Relaxed structures from a DFT study of these cases:
- the reaction Al* + TMEDA(g) → Al(TMEDA)* (TMEDA = tetramethylethylenediamine) at a top Al atom (originally bonded to 2 O and 2 F) on amorphous Al2O3 with 7.2 F per nm²
- the reaction Al(TMEDA)* + 3 F* → Al vacancy + AlF3(TMEDA)(g) (TMEDA = tetramethylethylenediamine) at a top Al atom (originally bonded to 2 O and 2 F) on amorphous Al2O3 with 7.2 F per nm²
- the reaction Al* + 3 F* → Al vacancy + AlF3(g) at a top Al atom (originally bonded to 2 O and 2 F) on amorphous Al2O3 with 7.2 F per nm²
- the reaction Al* + 3 F* + TMEDA(g) → Al vacancy + AlF3(TMEDA)(g) (TMEDA = tetramethylethylenediamine) at a top Al atom (originally bonded to 2 O and 2 F) on amorphous Al2O3 with 7.2 F per nm²
- a top Al atom (originally bonded to 2 O and 2 F) carrying 1 TMEDA (TMEDA = tetramethylethylenediamine) on amorphous Al2O3 with 7.2 F per nm²

They can include metastable forms and reference structures, such as a clean host or a free molecule. Learned potentials proposed many of the starting structures, and made any amorphous part.

A slab (Al36C6F8H22N2O53), relaxed in r2SCAN+rVV10 with the first 52 atoms held:
127
Lattice="10.3634 0 0 -0.0736 10.699 0 0 0 30" pbc="T T F"
H 0.559 4.656 6
H 9.607 0.713 6.199
H 5.632 10.403 6.731
O 0.467 5.129 6.829
O 9.748 10.666 6.761
H 9.216 6.821 7.071
O 5.081 10.394 7.52
H 5.85 3.325 7.611
H 1.074 0.032 7.696
O 8.667 6.339 7.703
O 9.895 2.857 7.856
O 7.309 9.059 7.923
O 7.394 1.112 8.008
O 5.21 2.731 8.013
O 2.407 3.369 8.13
Al 9.449 4.684 8.081
Al 1.776 5.05 8.104
O 2.843 6.349 8.106
Al 8.641 10.293 8.097
O 1.708 0.529 8.281
Al 1.059 2.227 8.485
Al 5.694 1.061 8.626
O 7.882 4.029 8.639
O 9.609 8.793 8.656
Al 8.473 2.212 8.85
Al 5.698 9.097 8.78
Al 8.071 7.672 8.858
O 3.776 9.044 9.201
Al 3.864 3.176 9.336
O 0.419 4.942 9.326
O 9.387 0.712 9.424
Al 3.141 7.388 9.432
O 4.031 1.361 9.509
O 6.329 7.542 9.528
Al 2.936 10.63 9.5
O 5.972 10.427 9.972
Al 6.879 4.149 10.114
O 0.801 2.328 10.245
O 5.134 4.168 10.174
Al 10.305 8.272 10.16
O 1.593 7.613 10.329
O 9.011 7.104 10.36
O 7.605 2.534 10.503
O 2.728 4.054 10.619
Al 0.226 0.58 10.739
O 4.096 6.629 10.674
Al 0.954 4.024 10.781
O 1.936 10.629 10.955
O 7.274 5.504 11.122
Al 5.875 6.843 11.183
O 9.971 9.604 11.252
Al 4.009 4.947 11.604
Al 5.892 10.119 11.638
Al 8.884 5.887 11.702
O 10.032 4.484 11.912
Al 1.999 7.344 12.037
Al 8.091 1.863 12.09
O 9.809 1.349 12.183
O 6.332 8.449 12.183
O 2.392 5.748 12.435
O 6.92 0.601 12.529
O 5.292 5.857 12.572
O 4.424 10.588 12.558
O 0.334 7.504 12.687
Al 2.571 10.474 12.704
Al 10.027 9.185 12.948
O 2.834 8.546 13.061
O 3.737 3.931 13.195
O 2.273 1.538 13.273
O 8.024 3.148 13.295
O 8.692 5.858 13.529
O 0.927 10.216 13.572
Al 0.465 1.233 13.67
Al 9.586 4.165 13.777
Al 5.559 0.509 13.907
Al 7.039 8.492 13.859
O 8.778 8.484 13.917
Al 2.429 4.933 14.033
Al 3.622 2.415 14.095
O 5.485 2.236 14.232
Al 5.21 5.853 14.276
Al 10.113 6.802 14.27
F 9.122 0.359 14.389
O 0.678 5.217 14.386
O -0.012 2.633 14.626
Al 6.951 3.122 14.723
Al 2.862 7.887 14.714
O 6.542 10.006 14.749
O 3.527 6.235 14.812
O 6.461 7.102 14.763
F 3.947 0.645 14.891
O 6.196 4.681 15.145
F 1.163 7.707 15.154
F 2.739 3.449 15.286
Al 7.643 5.828 15.434
O 8.599 4.264 15.524
Al 7.946 0.057 15.773
F 9.184 6.761 15.805
F 3.642 8.816 15.838
O 7.739 1.859 15.874
Al 9.31 2.748 16.058
H 5.851 8.558 16.577
F 9.174 10.079 16.615
H 4.799 10.635 16.733
H 5.086 6.543 17.209
H 8.373 8.101 17.286
H 5.75 1.339 17.398
C 5.525 0.281 17.528
N 7.186 6.349 17.45
C 6.322 8.764 17.533
N 6.718 10.211 17.513
F 9.933 2.592 17.581
H 5.648 4.929 17.65
C 5.798 5.992 17.821
C 7.471 7.794 17.811
H 9.132 5.758 18.04
H 7.921 4.466 18.07
C 8.097 5.52 18.279
H 5.55 8.654 18.305
H 5.012 0.137 18.485
H 7.758 0.944 18.706
C 7.474 10.573 18.732
H 8.423 10.048 18.758
H 5.618 6.219 18.878
H 7.694 7.806 18.884
H 7.912 5.707 19.342
H 6.88 10.345 19.624

A slab (Al36C6F8H22N2O53), relaxed in r2SCAN+rVV10 with the first 52 atoms held:
127
Lattice="10.3634 0 0 -0.0736 10.699 0 0 0 30" pbc="T T F"
H 0.559 4.656 6
H 9.607 0.713 6.199
H 5.632 10.403 6.731
O 0.467 5.129 6.829
O 9.748 10.666 6.761
H 9.216 6.821 7.071
O 5.081 10.394 7.52
H 5.85 3.325 7.611
H 1.074 0.032 7.696
O 8.667 6.339 7.703
O 9.895 2.857 7.856
O 7.309 9.059 7.923
O 7.394 1.112 8.008
O 5.21 2.731 8.013
O 2.407 3.369 8.13
Al 9.449 4.684 8.081
Al 1.776 5.05 8.104
O 2.843 6.349 8.106
Al 8.641 10.293 8.097
O 1.708 0.529 8.281
Al 1.059 2.227 8.485
Al 5.694 1.061 8.626
O 7.882 4.029 8.639
O 9.609 8.793 8.656
Al 8.473 2.212 8.85
Al 5.698 9.097 8.78
Al 8.071 7.672 8.858
O 3.776 9.044 9.201
Al 3.864 3.176 9.336
O 0.419 4.942 9.326
O 9.387 0.712 9.424
Al 3.141 7.388 9.432
O 4.031 1.361 9.509
O 6.329 7.542 9.528
Al 2.936 10.63 9.5
O 5.972 10.427 9.972
Al 6.879 4.149 10.114
O 0.801 2.328 10.245
O 5.134 4.168 10.174
Al 10.305 8.272 10.16
O 1.593 7.613 10.329
O 9.011 7.104 10.36
O 7.605 2.534 10.503
O 2.728 4.054 10.619
Al 0.226 0.58 10.739
O 4.096 6.629 10.674
Al 0.954 4.024 10.781
O 1.936 10.629 10.955
O 7.274 5.504 11.122
Al 5.875 6.843 11.183
O 9.971 9.604 11.252
Al 4.009 4.947 11.604
Al 5.927 10.103 11.64
Al 8.876 5.911 11.693
O 10.033 4.538 11.886
Al 1.997 7.338 12.038
Al 8.116 1.851 12.084
O 6.357 8.434 12.188
O 9.806 1.244 12.282
O 2.382 5.739 12.425
O 6.969 0.562 12.559
O 5.292 5.865 12.57
O 4.455 10.572 12.551
O 0.336 7.524 12.695
Al 2.605 10.454 12.687
Al 10.07 9.203 12.925
O 2.854 8.534 13.055
O 8.017 3.177 13.217
O 3.741 3.961 13.214
O 2.392 1.509 13.294
O 8.69 5.917 13.523
O 0.967 10.219 13.535
Al 0.627 1.274 13.746
Al 9.587 4.246 13.722
Al 5.568 0.519 13.893
Al 7.054 8.479 13.871
O 8.791 8.615 13.921
Al 2.408 4.954 14.041
Al 3.684 2.45 14.116
O 5.526 2.252 14.188
O 0.109 2.852 14.341
Al 5.207 5.845 14.274
Al 10.111 6.863 14.298
O 0.683 5.328 14.409
Al 7.018 3.125 14.689
Al 2.851 7.899 14.718
O 3.525 6.251 14.815
O 6.483 7.081 14.773
O 6.455 9.963 14.78
F 4.04 0.662 14.957
O 6.188 4.657 15.129
F 1.148 7.79 15.175
F 2.767 3.453 15.308
F 10.285 0.848 15.42
Al 7.649 5.758 15.432
O 8.574 4.131 15.454
O 7.786 1.69 15.707
Al 9.486 2.499 15.826
F 9.14 6.75 15.815
F 3.623 8.823 15.855
Al 7.528 10.657 16.018
F 8.841 9.755 16.478
H 5.77 8.424 16.606
H 4.576 10.508 16.905
H 5.044 6.306 17.239
F 9.909 2.636 17.436
H 8.267 8.015 17.419
N 7.152 6.227 17.473
H 5.696 4.718 17.635
C 6.184 8.606 17.595
C 5.29 0.119 17.727
H 5.484 1.191 17.66
N 6.511 10.088 17.658
C 5.79 5.783 17.836
C 7.357 7.664 17.897
H 8.051 4.372 17.969
H 9.133 5.759 18.052
C 8.121 5.418 18.26
H 5.379 8.447 18.319
H 4.719 10.602 18.677
H 8.278 9.94 18.813
H 7.53 0.801 18.898
H 5.602 5.971 18.9
C 7.305 10.42 18.865
H 7.524 7.644 18.98
H 7.91 5.519 19.33
H 6.767 10.105 19.764

A slab (Al36C6F8H22N2O53), relaxed in r2SCAN+rVV10 with the first 52 atoms held:
127
Lattice="10.3634 0 0 -0.0736 10.699 0 0 0 30" pbc="T T F"
H 0.559 4.656 6
H 9.607 0.713 6.199
H 5.632 10.403 6.731
O 0.467 5.129 6.829
O 9.748 10.666 6.761
H 9.216 6.821 7.071
O 5.081 10.394 7.52
H 5.85 3.325 7.611
H 1.074 0.032 7.696
O 8.667 6.339 7.703
O 9.895 2.857 7.856
O 7.309 9.059 7.923
O 7.394 1.112 8.008
O 5.21 2.731 8.013
O 2.407 3.369 8.13
Al 9.449 4.684 8.081
Al 1.776 5.05 8.104
O 2.843 6.349 8.106
Al 8.641 10.293 8.097
O 1.708 0.529 8.281
Al 1.059 2.227 8.485
Al 5.694 1.061 8.626
O 7.882 4.029 8.639
O 9.609 8.793 8.656
Al 8.473 2.212 8.85
Al 5.698 9.097 8.78
Al 8.071 7.672 8.858
O 3.776 9.044 9.201
Al 3.864 3.176 9.336
O 0.419 4.942 9.326
O 9.387 0.712 9.424
Al 3.141 7.388 9.432
O 4.031 1.361 9.509
O 6.329 7.542 9.528
Al 2.936 10.63 9.5
O 5.972 10.427 9.972
Al 6.879 4.149 10.114
O 0.801 2.328 10.245
O 5.134 4.168 10.174
Al 10.305 8.272 10.16
O 1.593 7.613 10.329
O 9.011 7.104 10.36
O 7.605 2.534 10.503
O 2.728 4.054 10.619
Al 0.226 0.58 10.739
O 4.096 6.629 10.674
Al 0.954 4.024 10.781
O 1.936 10.629 10.955
O 7.274 5.504 11.122
Al 5.875 6.843 11.183
O 9.971 9.604 11.252
Al 4.009 4.947 11.604
Al 5.886 10.135 11.644
Al 8.884 5.886 11.7
O 10.035 4.485 11.911
Al 2.007 7.34 12.033
Al 8.093 1.865 12.096
O 9.81 1.343 12.193
O 6.323 8.465 12.18
O 2.398 5.745 12.436
O 6.929 0.596 12.547
O 5.293 5.838 12.554
O 4.427 10.598 12.587
O 0.343 7.503 12.687
Al 2.571 10.474 12.708
Al 10.034 9.181 12.943
O 2.843 8.544 13.053
O 3.739 3.92 13.194
O 2.279 1.526 13.301
O 8.031 3.155 13.3
O 8.708 5.86 13.527
O 0.929 10.21 13.572
Al 0.46 1.227 13.69
Al 9.596 4.166 13.776
Al 5.565 0.507 13.946
Al 7.041 8.522 13.853
O 8.777 8.503 13.908
Al 2.438 4.923 14.033
Al 3.631 2.409 14.11
O 5.495 2.241 14.233
Al 5.215 5.835 14.254
Al 10.139 6.794 14.267
F 9.152 0.376 14.437
O 0.692 5.213 14.384
O -0.007 2.646 14.631
Al 6.955 3.13 14.727
O 6.469 7.081 14.669
Al 2.886 7.873 14.7
O 3.54 6.221 14.804
O 6.567 10.028 14.806
F 3.976 0.656 14.944
O 6.205 4.686 15.147
F 1.19 7.703 15.15
F 2.748 3.451 15.294
Al 7.654 5.841 15.393
O 8.614 4.296 15.535
Al 7.971 0.107 15.825
F 9.202 6.779 15.787
F 3.703 8.781 15.814
O 7.75 1.9 15.881
Al 9.324 2.788 16.072
H 7.836 8.337 16.455
H 6.074 8.234 16.588
F 9.203 10.162 16.693
H 4.92 9.997 16.978
H 5.045 6.307 17.127
C 7.009 8.081 17.115
H 5.338 1.012 17.209
N 7.125 6.605 17.348
C 5.483 0.016 17.628
F 9.96 2.642 17.59
N 6.859 10.447 17.722
C 5.838 6.069 17.835
H 5.911 4.986 17.929
H 9.104 6.792 18.062
H 8.364 5.206 18.321
C 8.184 6.281 18.332
C 7.1 9.067 18.267
H 7.26 1.719 18.383
H 4.95 10.683 18.623
H 8.592 0.602 18.712
C 7.51 0.707 18.693
H 8.101 9.064 18.696
H 5.585 6.498 18.81
H 6.37 8.878 19.064
H 7.879 6.578 19.34
H 7.094 0.524 19.691

A slab (Al36C6F8H22N2O53), relaxed in r2SCAN+rVV10 with the first 52 atoms held:
127
Lattice="10.3634 0 0 -0.0736 10.699 0 0 0 30" pbc="T T F"
H 0.559 4.656 6
H 9.607 0.713 6.199
H 5.632 10.403 6.731
O 0.467 5.129 6.829
O 9.748 10.666 6.761
H 9.216 6.821 7.071
O 5.081 10.394 7.52
H 5.85 3.325 7.611
H 1.074 0.032 7.696
O 8.667 6.339 7.703
O 9.895 2.857 7.856
O 7.309 9.059 7.923
O 7.394 1.112 8.008
O 5.21 2.731 8.013
O 2.407 3.369 8.13
Al 9.449 4.684 8.081
Al 1.776 5.05 8.104
O 2.843 6.349 8.106
Al 8.641 10.293 8.097
O 1.708 0.529 8.281
Al 1.059 2.227 8.485
Al 5.694 1.061 8.626
O 7.882 4.029 8.639
O 9.609 8.793 8.656
Al 8.473 2.212 8.85
Al 5.698 9.097 8.78
Al 8.071 7.672 8.858
O 3.776 9.044 9.201
Al 3.864 3.176 9.336
O 0.419 4.942 9.326
O 9.387 0.712 9.424
Al 3.141 7.388 9.432
O 4.031 1.361 9.509
O 6.329 7.542 9.528
Al 2.936 10.63 9.5
O 5.972 10.427 9.972
Al 6.879 4.149 10.114
O 0.801 2.328 10.245
O 5.134 4.168 10.174
Al 10.305 8.272 10.16
O 1.593 7.613 10.329
O 9.011 7.104 10.36
O 7.605 2.534 10.503
O 2.728 4.054 10.619
Al 0.226 0.58 10.739
O 4.096 6.629 10.674
Al 0.954 4.024 10.781
O 1.936 10.629 10.955
O 7.274 5.504 11.122
Al 5.875 6.843 11.183
O 9.971 9.604 11.252
Al 4.009 4.947 11.604
Al 5.948 10.043 11.629
Al 8.878 5.91 11.672
O 10.021 4.518 11.867
Al 1.969 7.345 12.044
Al 8.152 1.875 12.058
O 6.385 8.413 12.237
O 9.823 1.261 12.272
O 2.362 5.739 12.405
O 7.029 0.539 12.501
O 5.287 5.87 12.58
O 4.499 10.553 12.615
O 0.325 7.555 12.704
Al 2.617 10.457 12.685
Al 10.062 9.215 12.933
O 2.837 8.569 13.004
O 7.947 3.195 13.172
O 2.447 1.489 13.349
O 3.736 4.001 13.33
O 8.688 5.964 13.443
O 0.96 10.242 13.526
Al 0.66 1.292 13.711
Al 9.573 4.331 13.712
Al 5.742 0.534 13.77
Al 7.058 8.42 13.971
O 8.802 8.639 13.983
Al 2.369 5.06 14.065
O 5.411 2.129 14.288
Al 3.562 2.533 14.349
O 0.103 2.876 14.284
Al 5.176 5.854 14.297
Al 10.009 6.92 14.314
O 0.623 5.404 14.405
Al 6.912 3.144 14.606
Al 2.831 8.012 14.703
O 3.501 6.376 14.795
O 6.429 9.985 14.82
O 6.474 7.037 14.874
O 6.104 4.61 15.141
F 1.131 7.86 15.174
F 10.184 0.843 15.364
F 2.531 3.77 15.351
O 8.56 4.123 15.412
O 7.762 1.719 15.499
Al 9.381 2.493 15.64
F 3.43 1.498 15.744
Al 7.54 5.683 15.711
F 3.595 9.132 15.66
F 9.052 6.732 15.832
Al 7.494 0.086 16.051
F 8.564 9.788 16.721
H 4.829 1.282 17.102
H 0.831 4.003 17.12
H 6.012 2.571 17.33
H 1.318 1.648 17.411
F 7.281 5.659 17.385
N 9.764 2.505 17.583
H 0.04 0.48 17.737
C 5.64 1.635 17.74
H 9.619 4.625 17.668
H 5.272 9.721 17.734
N 6.721 0.621 17.798
C 0.009 3.855 17.822
C 0.402 1.477 17.976
H 7.841 3.202 18.071
C 8.526 2.439 18.444
H 6.858 9.307 18.432
C 6.081 10.069 18.379
C 7.83 1.092 18.704
H 8.552 0.279 18.77
H 5.262 1.815 18.752
H 0.388 3.896 18.847
H 0.608 1.57 19.048
H 8.853 2.779 19.434
H 5.685 10.271 19.379
H 7.365 1.197 19.691
